Relaxed structures: amorphous Hf43Al26Zr26Y5 oxynitride with 46% N

A learned potential made each cell by melting and quenching, and DFT then relaxed it at 0 K.

A cell of the glass, with its volume free (Al11Hf18N29O34Y2Zr11), relaxed in r2SCAN+rVV10:
105
Lattice="10.7645 0 0 0 10.7645 0 0 0 10.7645" pbc="T T T"
O 10.679 5.256 0.021
Zr 3.541 4.211 0.117
N 2.175 7.907 0.338
O 1.676 3.248 0.375
Zr 6.404 10.021 0.609
Hf 6.49 5.043 0.906
Hf 8.83 7.826 0.86
N 2.262 0.07 1.024
N 10.162 9.51 1.09
Hf 7.536 2.204 1.223
N 3.933 2.454 1.24
Al 1.198 9.302 1.213
N 4.724 9.122 1.388
Al 9.934 4.893 1.538
O 8.402 4.088 1.577
N 9.286 1.203 1.692
O 4.267 5.365 1.653
Hf 0.554 1.803 1.999
N 6.33 0.754 2.124
Hf 3.195 7.191 2.15
O 7.773 9.112 2.094
O 6.853 6.538 2.194
Zr 4.089 0.577 2.286
N 9.654 6.494 2.292
O 6.283 3.646 2.436
O 0.124 3.739 2.406
O 1.626 8.517 2.764
Al 9.366 10.297 2.774
Zr 4.295 3.674 3.124
O 2.155 2.576 3.248
N 2.119 5.876 3.329
Zr 6.349 8.14 3.336
Zr 0.274 7.026 3.624
O 4.408 7.503 3.665
N 0.136 0.704 3.752
Y 7.845 5.014 3.817
O 2.969 10.591 3.842
Al 6.65 0.561 4.007
O 4.738 1.886 3.999
O 10.114 8.818 4.09
Hf 1.098 4.125 4.216
N 8.319 10.512 4.329
Hf 1.209 9.796 4.443
O 5.712 9.843 4.473
O 9.664 3.355 4.608
N 5.512 5.005 4.622
O 7.213 2.02 4.928
N 7.493 7.417 4.866
O 3.167 4.105 4.954
Hf 9.27 1.428 5.068
Y 2.734 1.568 5.147
Hf 3.672 6.2 5.111
N 10.637 5.686 5.189
Al 8.605 8.93 5.399
N 1.932 8.032 5.495
Zr 5.844 3.335 5.908
O 1.178 3.156 6.037
N 7.741 4.52 6.19
Al 5.772 9.157 6.158
N 1.451 10.674 6.348
Hf 6.661 6.295 6.467
N 4.768 7.501 6.539
Zr 9.687 4.093 6.621
N 4.131 2.231 6.731
Zr 0.591 6.9 6.698
O 9.856 8.324 6.714
O 2.546 5.731 6.803
N 7.399 9.455 6.896
O 4.593 10.266 6.857
Zr 2.818 9.226 7.044
N 9.48 1.789 7.155
Hf 2.842 3.717 7.362
N 5.048 4.749 7.445
Zr 0.472 0.754 7.947
O 6.516 2.34 8.046
N 10.652 5.441 8.116
Hf 4.802 0.982 8.169
N 7.677 6.736 8.175
Hf 3.984 6.359 8.327
O 2.02 7.801 8.322
Hf 8.585 8.794 8.343
N 1.591 2.453 8.463
Al 8.224 2.114 8.604
N 2.807 10.679 8.857
O 9.054 3.714 8.971
Al 5.725 3.831 8.985
O 9.963 10.259 9.023
Al 9.023 5.804 9.145
O 4.116 2.851 9.297
O 4.789 8.033 9.302
N 2.389 5.146 9.355
Hf 0.415 3.679 9.542
Al 6.502 7.119 9.608
O 9.907 7.464 9.72
Hf 1.072 6.728 9.819
N 5.308 5.544 9.942
O 5.043 0.208 10.13
O 8.096 1.082 10.113
N 7.439 8.661 10.184
Hf 2.543 1.49 10.3
Hf 3.596 9.299 10.342
O 0.245 1.461 10.377
O 6.654 3.327 10.456
O 7.95 6.053 10.62
Al 9.673 0.269 10.715

A cell of the glass, with its volume free (Al11Hf18N29O34Y2Zr11), relaxed in r2SCAN+rVV10:
105
Lattice="10.8711 0 0 0 10.8711 0 0 0 10.8711" pbc="T T T"
O 4.881 4.023 0.068
Hf 2.996 4.91 0.323
Zr 8.832 0.9 0.418
O 9.853 4.574 0.395
O 7.729 2.803 0.507
O 10.06 7.641 0.472
O 5.144 8.159 0.871
N 1.285 5.834 0.952
Al 5.768 5.114 1.132
O 7.566 8.673 1.104
O 1.926 3.257 1.225
Zr 1.009 9.498 1.156
Hf 5.937 10.05 1.214
Al 0.325 4.003 1.515
O 4.53 1.937 1.628
N 9.908 10.29 1.782
O 10.033 2.511 1.973
N 4.217 5.716 1.984
Zr 8.335 4.094 2.096
N 1.725 0.222 2.216
Al 4.222 7.533 2.188
N 2.482 8.324 2.22
Hf 9.117 8.191 2.31
O 7.197 0.564 2.386
Hf 2.747 1.955 2.52
O 6.266 4.104 2.538
O 8.668 6.11 2.536
O 4.678 10.511 2.663
Hf 1.486 6.642 2.846
Hf 10.753 0.742 3.206
O 0.476 4.752 3.209
Al 4.773 4.747 3.512
N 10.69 7.579 3.611
Y 5.47 1.557 3.682
N 4.881 8.143 3.746
Hf 3.096 9.753 3.692
O 3.64 3.41 3.825
Al 7.875 10.733 3.841
N 8.163 8.923 4.013
N 8.574 3.996 4.221
N 0.953 2.29 4.302
Hf 9.732 5.717 4.347
O 2.668 5.94 4.344
O 3.336 0.88 4.418
Al 6.381 8.793 4.612
N 9.046 0.936 4.7
N 0.69 10.29 4.731
Hf 1.816 4.107 4.929
N 6.308 10.701 5.025
N 5.506 5.348 5.061
Zr 10.089 8.938 5.232
Hf 9.869 2.72 5.425
Hf 4.317 7.006 5.444
O 6.064 2.522 5.743
N 3.103 9.022 5.654
Hf 1.685 0.881 5.875
Zr 7.19 4.581 5.94
N 8.681 6.416 5.917
N 0.101 4.651 6.038
N 5.844 8.169 6.324
Zr 7.403 1.109 6.419
O 0.184 7.565 6.488
O 2.344 3.099 6.634
Zr 4.769 10.103 6.652
O 8.404 2.964 6.855
O 2.95 6.659 6.941
O 8.795 9.223 6.909
N 10.849 1.678 7.005
Al 10.115 6.095 7.202
Hf 1.912 8.411 7.231
N 3.254 0.592 7.254
Hf 7.521 7.521 7.296
Y 4.49 2.521 7.446
N 6.249 0.244 7.818
O 0.521 9.917 7.838
O 4.111 4.591 7.933
N 7.172 5.547 7.875
Zr 0.804 3.28 8.048
Al 9.872 9.073 8.37
O 3.54 9.153 8.37
Al 2.865 5.843 8.491
Al 10.566 0.746 8.643
O 10.158 4.782 8.593
N 9.421 7.284 8.756
O 1.41 7.021 8.867
N 6.476 3.105 8.994
Zr 5.658 5.049 9.112
Al 7.292 10.328 9.132
N 6.704 8.47 9.207
Hf 2.887 0.236 9.283
O 1.24 1.512 9.256
O 1.875 4.566 9.401
N 9.199 10.479 9.377
O 3.955 1.921 9.533
Hf 8.392 3.766 9.544
O 9.599 2.15 9.604
Hf 4.695 8.324 9.801
N 3.993 6.392 9.88
Hf 0.095 6.169 10.139
O 1.609 9.84 10.274
Zr 8.016 7.373 10.423
Zr 5.632 2.053 10.608
O 4.461 10.299 10.558
N 6.943 0.363 10.694
N 7.166 5.53 10.859

A cell of the glass, with its volume free (Al11Hf18N29O34Y2Zr11), relaxed in r2SCAN+rVV10:
105
Lattice="10.9361 0 0 0 10.9361 0 0 0 10.9361" pbc="T T T"
N 5.095 6.183 0.014
Al 8.693 8.96 0.141
N 2.801 3.244 0.212
Zr 7.454 3.052 0.326
O 7.498 7.676 0.356
Zr 3.118 9.938 0.433
O 9.621 2.924 0.51
N 0.967 5.633 0.511
Zr 0.769 7.807 0.725
Hf 9.9 4.98 0.807
O 1.033 9.982 0.79
N 7.827 4.985 1.03
O 5.385 3.337 1.056
O 7.204 1.262 1.236
Hf 5.547 7.895 1.214
Al 3.953 2.335 1.318
N 4.001 0.559 1.469
O 9.207 9.696 1.697
N 6.262 9.793 1.727
N 0.944 1.462 1.783
Al 10.274 2.298 2.032
O 9.823 6.719 1.995
N 3.632 8.724 2.031
Hf 1.869 4.62 2.088
O 3.295 5.962 2.414
O 10.769 3.914 2.556
Hf 0.029 10.454 2.559
Zr 7.929 6.072 2.732
Hf 7.591 10.917 2.719
O 9.442 1.007 2.791
N 0.842 8.411 2.773
O 3.213 3.057 2.855
Y 5.078 4.783 2.897
N 6.096 6.98 3.029
Zr 4.395 10.256 3.225
Al 2.088 1.69 3.26
O 7.14 4.248 3.426
Hf 2.667 7.565 3.561
N 1.223 5.589 3.906
N 2.578 0.149 4.11
O 6.699 1.318 4.138
Zr 10.75 7.165 4.099
O 9.175 5.651 4.283
O 6.527 9.768 4.356
O 1.088 2.334 4.597
Al 5.915 8.058 4.554
N 4.114 8.544 4.728
O 9.154 2.954 4.772
Zr 10.903 4.116 4.761
N 10.393 10.713 4.942
Hf 7.016 3.167 5.048
N 4.983 4.397 5.125
N 1.447 7.816 5.429
O 9.398 7.923 5.446
Al 9.53 1.459 5.647
Hf 1.339 0.386 5.793
Hf 6.539 0.16 6.007
N 6.694 7.272 6.01
Al 9.732 9.461 6.148
Al 3.017 8.563 6.249
Hf 3.8 3.245 6.325
O 10.479 5.423 6.296
Hf 8.509 6.166 6.341
N 5.16 1.695 6.518
O 1.747 4.103 6.555
N 7.909 1.6 6.718
O 7.331 4.456 6.699
Zr 5.231 5.884 6.813
Hf 1.515 6.182 6.769
O 8.171 10.006 6.842
N 10.698 1.591 7.048
O 2.459 1.756 7.157
N 3.473 6.999 7.222
N 2.384 10.044 7.227
N 5.467 10.042 7.476
Al 1.011 2.787 7.579
Zr 6.885 8.483 7.837
O 10.436 9.65 7.767
Hf 4.017 0.481 7.935
N 4.642 4.051 7.935
Zr 6.511 2.696 8.108
N 8.476 7.1 8.161
Hf 9.159 0.521 8.398
N 0.713 6.456 8.542
N 5.831 6.9 8.59
Al 10.025 6.948 9.044
Zr 1.126 9.845 8.954
O 0.901 3.399 9.241
O 5.119 1.512 9.349
Hf 3.898 7.303 9.38
O 7.852 1.68 9.489
O 3.019 5.484 9.503
O 10.807 0.593 9.649
O 2.537 0.421 9.705
N 6.647 4.081 9.668
Al 1.333 5.14 9.678
O 8.032 9.913 9.705
O 9.386 5.545 9.935
Hf 7.237 6.039 9.96
Hf 4.514 4.295 10.137
N 2.158 8.397 10.087
O 10.166 8.229 10.357
O 4.779 9.096 10.359
Y 6.226 0.007 10.631
Hf 1.341 1.825 10.643

A cell of the glass, with its volume free (Al10Hf18N28O32Y2Zr10), relaxed in r2SCAN+rVV10:
100
Lattice="10.8073 0 0 0 10.8073 0 0 0 10.8073" pbc="T T T"
Hf 10.337 2.976 0.178
O 1.564 7.259 0.207
Zr 7.255 2.433 0.328
Hf 2.998 8.694 0.261
N 3.24 5.23 0.439
O 9.316 9.415 0.351
N 1.306 9.906 0.771
O 0.944 1.696 0.996
O 4.714 7.535 1.041
Al 5.637 0.113 1.198
N 8.892 1.622 1.261
Y 3.832 3.084 1.321
Hf 1.144 5.515 1.338
Hf 10.224 0.09 1.508
Al 6.838 5.5 1.644
O 4.062 9.952 1.572
O 7.578 3.936 1.777
O 10.528 4.182 1.815
Zr 9.296 7.627 1.837
O 6.583 9.516 1.818
N 5.92 1.779 1.992
Al 3.914 5.999 2.034
O 5.321 5.043 2.546
Al 5.074 8.654 2.48
N 7.598 6.869 2.596
Zr 2.297 10.652 2.701
N 2.464 5.031 2.95
N 0.111 6.742 2.864
N 9.332 9.475 2.878
N 3.26 1.725 3.098
O 0.406 0.272 3.343
Hf 7.924 2.477 3.278
O 4.015 7.331 3.349
N 2.018 8.942 3.841
Hf 5.218 1.158 3.918
Zr 10.344 4.719 3.95
Hf 7.497 9.7 3.875
N 9.759 2.757 4.036
N 5.244 9.775 4.029
Hf 2.017 6.74 4.26
O 6.436 3.304 4.376
Al 5.626 4.854 4.364
Hf 10.754 9.021 4.377
N 7.395 0.807 4.533
Hf 2.83 3.235 4.478
Al 7.712 6.767 4.482
N 8.704 5.318 4.916
O 6.03 6.447 5.014
Hf 10.673 1.302 5.089
O 1.168 4.584 5.233
O 4.155 4.582 5.296
N 8.201 8.375 5.308
Hf 4.456 8.348 5.364
O 0.455 7.416 5.513
N 4.399 1.921 5.58
N 1.643 2.066 5.627
N 3.002 6.967 6.115
N 0.061 10.171 6.072
Al 8.603 4.8 6.623
Y 6.705 1.633 6.702
N 3.298 9.546 6.738
Zr 3.149 0.844 6.76
Al 3.832 5.473 6.782
O 5.824 8.564 6.795
O 10.088 1.92 6.919
Zr 1.465 8.354 7.015
Zr 0.999 3.337 7.208
O 7.365 3.642 7.177
O 10.172 4.485 7.404
Hf 7.777 8.034 7.371
O 2.605 4.586 7.754
Hf 10.045 0.133 7.919
N 4.948 0.653 7.93
N 8.165 6.108 7.937
O 7.985 0.389 8.117
O 5.074 5.574 8.054
O 1.924 1.734 8.217
Hf 4.728 9.46 8.301
N 9.215 8.983 8.524
N 0.754 7.008 8.551
O 0.952 9.864 8.671
Zr 6.711 4.752 8.793
Hf 9.992 5.645 9.107
N 6.426 8.483 9.345
O 3.798 7.513 9.437
Al 4.972 1.501 9.537
Hf 2.408 5.754 9.455
O 5.878 3.06 9.602
O 10.483 1.196 9.689
O 3.308 10.025 9.688
Zr 0.02 8.529 9.917
Zr 7.735 9.928 9.873
O 8.643 3.838 9.996
Hf 1.813 0.759 10.099
N 0.711 4.532 10.07
Al 5.434 7.171 10.197
N 6.337 0.562 10.412
N 3.515 1.713 10.574
O 6.424 5.787 10.707
O 9.704 6.822 10.767

A cell of the glass, with its volume free (Al11Hf17N27O33Y2Zr10), relaxed in r2SCAN+rVV10:
100
Lattice="10.8028 0 0 0 10.8028 0 0 0 10.8028" pbc="T T T"
N 2.367 1.802 0.09
N 7.039 9.396 0.256
Zr 6.814 2.071 0.407
O 5.707 5.28 0.434
Al 1.758 0.101 0.646
N 4.887 0.269 0.567
Hf 1.43 3.886 0.733
Y 7.098 7.151 0.781
O 4.836 8.139 0.886
O 10.207 5.14 1.02
Hf 8.985 10.267 1.036
O 8.371 3.195 1.132
O 9.44 8.287 1.065
N 2.119 6.188 1.574
Hf 3.897 1.88 1.656
Zr 0.038 6.961 1.677
Zr 2.9 8.099 1.69
Al 5.948 4.659 2.077
Hf 5.788 9.951 2.067
N 5.799 2.829 2.157
O 2.915 3.634 2.202
O 7.48 0.301 2.32
N 2.237 0.48 2.395
O 7.565 5.444 2.381
O 0.146 3.162 2.545
O 9.998 0.103 2.704
O 1.03 8.484 2.722
Hf 9.16 4.266 2.813
O 6.841 8.281 2.796
Al 3.009 5.222 3.021
O 4.825 0.776 3.281
N 4.899 5.535 3.363
O 10.218 6.176 3.402
N 4.14 8.868 3.408
Hf 0.687 1.475 3.479
Al 6.142 2.079 3.836
O 7.93 2.708 3.784
Zr 5.547 7.558 4.075
Hf 8.593 0.133 4.217
Zr 3.184 10.606 4.162
Al 0.419 8.902 4.321
O 2.067 5.49 4.509
O 9.46 9.107 4.687
O 1.211 10.353 4.824
O 6.729 0.713 4.943
N 2.088 1.95 4.92
N 9.971 1.333 5.068
O 5.124 3.126 5.054
N 9.494 4.39 5.137
Al 5.215 4.879 5.132
Al 8.861 2.717 5.274
Hf 0.128 5.834 5.324
O 1.085 7.684 5.363
O 4.236 6.284 5.678
N 6.495 8.428 5.785
Al 2.542 6.749 5.941
N 3.93 0.148 6.19
Hf 3.55 2.238 6.221
O 6.42 5.544 6.325
Hf 8.505 8.604 6.408
O 7.751 2.961 6.596
Zr 0.649 0.931 6.663
N 9.426 6.765 6.696
Hf 5.997 10.488 6.674
Zr 8.349 4.977 6.795
N 8.165 10.531 7.03
O 1.518 5.612 7.074
N 3.272 7.988 7.217
Hf 5.256 7.293 7.279
Al 2.881 9.765 7.344
N 2.106 2.141 7.718
N 1.067 9.972 7.682
N 10.165 1.849 8.029
O 4.479 3.288 8.005
Hf 7.931 1.746 8.158
Hf 0.726 3.622 8.437
N 9.748 4.773 8.373
N 5.927 8.875 8.394
N 6.147 0.745 8.469
O 9.193 8.6 8.631
Al 9.613 6.738 8.681
O 3.496 10.5 8.837
O 4.627 6.325 8.911
Y 2.348 6.625 8.956
Hf 7.579 9.836 9.145
Zr 3.604 1.666 9.26
Zr 0.432 9.238 9.413
O 7.371 3.29 9.505
Hf 4.596 4.484 9.644
O 0.325 7.139 9.58
N 2.469 4.494 9.773
Al 10.219 1.423 9.868
O 8.328 6.3 9.917
Zr 4.723 9.472 10.096
N 8.438 0.823 10.179
N 10.764 3.12 10.3
Hf 8.99 4.354 10.294
O 4.859 2.717 10.615
N 2.289 9.063 10.751
N 0.033 10.746 10.769

A cell of the glass, with its volume free (Al10Hf17N28O32Y2Zr11), relaxed in r2SCAN+rVV10:
100
Lattice="10.8873 0 0 0 10.8873 0 0 0 10.8873" pbc="T T T"
Hf 3.078 4.427 0.002
Al 0.587 2.591 0.09
Al 0.438 10.101 0.075
N 7.441 4.209 0.209
O 4.158 0.364 0.406
N 7.407 7.909 0.435
O 6.922 1.508 0.681
Hf 1.81 7.19 0.771
N 1.897 9.306 1.045
Zr 9.39 7.796 1.095
N 4.508 7.989 1.239
O 9.457 1.829 1.407
N 9.973 9.746 1.37
O 6.223 10.17 1.408
O 0.983 3.291 1.62
N 2.805 5.544 1.814
Zr 8.117 0.15 1.895
Zr 3.836 9.87 1.898
Hf 5.298 1.881 1.987
O 5.328 3.868 2.247
N 0.307 7.164 2.314
Zr 6.435 8.208 2.298
Y 7.553 4.892 2.388
O 8.322 7.063 2.802
Hf 0.723 9.357 2.835
Zr 1.018 4.985 2.95
Al 4.287 5.133 2.862
O 3.981 0.847 2.978
O 9.78 4.546 3.093
Zr 10.754 2.23 3.237
O 6.762 1.346 3.277
O 5.616 6.412 3.26
N 0.472 0.333 3.71
N 8.143 10.038 3.663
O 5.388 9.315 3.768
O 2.672 9.534 3.762
N 1.272 3.351 4.187
Hf 9.96 7.095 4.201
O 7.402 4.158 4.349
N 4.022 4.788 4.641
N 0.005 8.747 4.785
N 0.671 5.942 4.894
Al 4.048 9.207 4.88
Hf 6.562 0.11 4.982
Al 4.921 6.385 4.952
Hf 9.606 10.528 5.035
N 9.746 1.967 5.193
Zr 1.858 0.114 5.299
O 3.654 7.55 5.295
Y 9.424 4.293 5.364
O 8.819 6.495 5.747
Zr 2.384 3.991 5.812
Hf 6.079 3.996 5.805
Hf 1.652 7.327 6.028
N 4.62 10.489 6.053
N 6.33 1.914 6.183
N 2.257 1.788 6.353
N 8.032 10.502 6.408
N 5.874 6.104 6.481
O 2.349 9.343 6.547
N 0.096 10.775 6.809
Hf 4.37 1.66 6.881
Hf 10.808 1.962 6.913
O 0.398 3.928 7.047
N 4.264 3.709 7.114
N 7.769 4.175 7.133
O 2.344 5.73 7.111
Hf 7.822 6.177 7.476
Al 7.59 2.384 7.57
O 0.678 7.921 7.705
Zr 4.291 5.663 7.873
Al 1.097 9.664 7.927
Hf 4.131 9.625 8.018
Hf 9.112 10.565 8.128
N 9.208 1.746 8.292
O 8.74 8.363 8.386
O 9.846 5.944 8.507
O 3.856 7.639 8.585
N 4.519 0.791 8.667
Hf 0.575 4.752 8.932
Al 10.291 7.64 8.867
O 6.77 6.908 9.027
O 2.404 10.273 8.978
O 6.701 2.388 9.189
O 10.76 9.732 9.302
N 5.664 9.307 9.378
Al 7.412 8.623 9.564
N 1.935 3.076 9.721
O 7.925 10.463 9.822
Hf 2.927 1.235 9.913
N 4.762 5.211 9.883
Hf 5.97 0.322 10.124
N 1.897 5.855 10.057
O 10.284 3.655 10.218
Al 5.884 3.755 10.204
Zr 5.158 7.382 10.265
Zr 8.479 2.67 10.523
O 10.781 7.496 10.564
O 0.995 0.884 10.851
O 4.489 2.74 10.881
